Relaxed structures: R-3 CrI3(0001) on Fd-3m Ge(111)

1 cell of CrI3(0001) on 3 of Ge(111), with [1-210] along [1-21]; the film is strained by +0.6% and +0.6% in the plane and −0.6% along its normal. The learned potential PET-MAD placed the film on the substrate, for up to three pairs of terminations. DFT then relaxed up to 6 Å on each side of the interface, with the rest of the substrate held and the rest of the film rigid, and the same atoms of each slab alone.

The interface (8 Cr, 42 Ge, 3 H and 24 I atoms), relaxed in r2SCAN+rVV10:
77
Lattice="0 6.9296 0 -6.0012 -3.4648 0 0 0 61.44" pbc="T T F"
H -5.991 1.156 6.7
H -1.99 1.156 6.7
H -3.99 4.621 6.7
Ge -5.992 1.157 8.242
Ge -1.992 1.157 8.242
Ge -3.992 4.622 8.242
Ge -5.993 -1.153 9.021
Ge -3.993 2.312 9.021
Ge -1.992 5.776 9.021
Ge -5.994 -1.154 11.466
Ge -3.993 2.311 11.466
Ge -1.993 5.775 11.466
Ge -3.994 0.001 12.288
Ge -5.994 3.465 12.288
Ge -1.993 3.465 12.288
Ge -4.001 0 14.737
Ge 0 0 14.737
Ge -2 3.465 14.737
Ge -4.001 -2.31 15.554
Ge -2 1.155 15.554
Ge 0 4.62 15.554
Ge -4.001 -2.31 18.004
Ge -2 1.155 18.004
Ge 0 4.62 18.004
Ge -2 -1.155 18.82
Ge -4.001 2.31 18.82
Ge 0 2.31 18.82
Ge -2 -1.155 21.27
Ge -4.001 2.31 21.27
Ge 0 2.31 21.27
Ge -4.001 0 22.087
Ge 0 0 22.087
Ge -2 3.465 22.087
Ge -4.008 0.003 24.552
Ge -2.011 3.467 24.555
Ge -0.004 6.927 24.555
Ge -4.008 -2.308 25.382
Ge -2.01 1.155 25.37
Ge -0.005 4.619 25.384
Ge -4.106 -2.238 27.873
Ge -1.914 1.191 27.859
Ge -0.038 4.499 27.876
Ge -4.021 2.307 28.318
Ge -2.018 -1.158 28.506
Ge -0.028 2.297 29.009
I -5.711 3.333 31.672
I -1.831 3.522 31.686
I -3.861 -0.09 31.751
Cr -5.825 1.084 33.267
Cr -3.834 4.56 33.281
I -5.742 -1.15 34.836
I -3.96 2.312 34.836
I -1.823 5.569 34.83
I -3.733 -0.128 38.347
I -1.947 3.325 38.347
I -5.85 3.516 38.347
Cr -1.843 1.083 39.906
Cr -3.843 4.547 39.895
I -5.837 -1.351 41.453
I -3.74 2.305 41.453
I -1.953 5.758 41.453
I -3.85 0.051 44.968
I -5.948 3.325 44.968
I -1.733 3.336 44.968
Cr -5.844 1.083 46.527
Cr -1.843 1.083 46.516
I -5.954 -1.171 48.074
I -3.837 2.114 48.074
I -1.739 5.77 48.074
I -3.947 -0.14 51.589
I -5.734 3.336 51.589
I -1.85 3.516 51.589
Cr -5.844 1.083 53.136
Cr -3.843 4.547 53.148
I -5.74 -1.16 54.695
I -3.954 2.294 54.695
I -1.837 5.579 54.695

The strained slab of R-3 CrI3(0001) alone (8 Cr and 24 I atoms), relaxed in r2SCAN+rVV10:
32
Lattice="0 6.9296 0 -6.0012 -3.4648 0 0 0 36" pbc="T T F"
I -3.946 -0.139 6.516
I -5.732 3.337 6.516
I -1.848 3.517 6.516
Cr -5.843 1.083 8.063
Cr -3.842 4.548 8.074
I -5.739 -1.159 9.622
I -3.952 2.294 9.622
I -1.835 5.58 9.622
I -3.732 -0.128 13.137
I -1.945 3.326 13.137
I -5.849 3.517 13.137
Cr -1.842 1.083 14.695
Cr -3.842 4.548 14.684
I -5.836 -1.35 16.242
I -3.739 2.305 16.242
I -1.952 5.759 16.242
I -3.849 0.052 19.758
I -5.946 3.326 19.758
I -1.732 3.337 19.758
Cr -5.843 1.083 21.316
Cr -1.842 1.083 21.305
I -5.953 -1.17 22.863
I -3.836 2.115 22.863
I -1.738 5.77 22.863
I -3.946 -0.139 26.378
I -5.732 3.337 26.378
I -1.848 3.517 26.378
Cr -5.843 1.083 27.926
Cr -3.842 4.548 27.937
I -5.739 -1.159 29.484
I -3.952 2.294 29.484
I -1.835 5.58 29.484
